Relaxed crystal structures

Lu2S3 (R-3c), relaxed in HSE06:
{"group": "R-3c", "cell": {"a": 6.749, "c": 18.209}, "sites": [["Lu", "12c", 0, 0, 0.1505], ["S", "18e", 0.3026, 0, 0.25]]}

Lu2O3 (P-3m1), relaxed in HSE06:
{"group": "P-3m1", "cell": {"a": 3.576, "c": 5.777}, "sites": [["Lu", "2d", "1/3", "2/3", 0.25], ["O", "2d", "1/3", "2/3", 0.6461], ["O", "1a", 0, 0, 0]]}

LuThO2N (P3m1), relaxed in HSE06:
{"group": "P3m1", "cell": {"a": 3.783, "c": 5.851}, "sites": [["Lu", "1b", "1/3", "2/3", 0.209], ["Th", "1c", "2/3", "1/3", 0.7063], ["N", "1b", "1/3", "2/3", 0.5795], ["O", "1c", "2/3", "1/3", 0.2592], ["O", "1a", 0, 0, -0.0691]]}

LuThO2N (P3m1), relaxed in HSE06:
{"group": "P3m1", "cell": {"a": 3.846, "c": 5.804}, "sites": [["Lu", "1b", "1/3", "2/3", 0.25], ["Th", "1c", "2/3", "1/3", 0.7304], ["O", "1b", "1/3", "2/3", 0.6244], ["N", "1c", "2/3", "1/3", 0.3193], ["O", "1a", 0, 0, -0.0851]]}

Lu2CCl2 (P-3m1), relaxed in HSE06:
{"group": "P-3m1", "cell": {"a": 3.615, "c": 9.977}, "sites": [["Lu", "2d", "1/3", "2/3", 0.1295], ["Cl", "2d", "1/3", "2/3", 0.6972], ["C", "1a", 0, 0, 0]]}

Lu(CN2)F (Pmmm), relaxed in HSE06:
{"group": "Pmmm", "cell": {"a": 3.555, "b": 4.283, "c": 5.4}, "sites": [["Lu", "1a", 0, 0, 0], ["C", "1d", 0.5, 0, 0.5], ["N", "2s", 0.5, 0, 0.2746], ["F", "1e", 0, 0.5, 0]]}

Lu(CN2)F (Pmmm), relaxed in r2SCAN:
{"group": "Pmmm", "cell": {"a": 3.523, "b": 4.264, "c": 5.409}, "sites": [["Lu", "1a", 0, 0, 0], ["C", "1d", 0.5, 0, 0.5], ["N", "2s", 0.5, 0, 0.2742], ["F", "1e", 0, 0.5, 0]]}

LuMgO2F (P63/mmc), relaxed in HSE06:
{"group": "P6_3/mmc", "cell": {"a": 3.458, "c": 12.072}, "sites": [["Lu", "2a", 0, 0, 0], ["Mg", "2c", "1/3", "2/3", 0.25], ["F", "2b", 0, 0, 0.25], ["O", "4f", "1/3", "2/3", 0.0877]]}
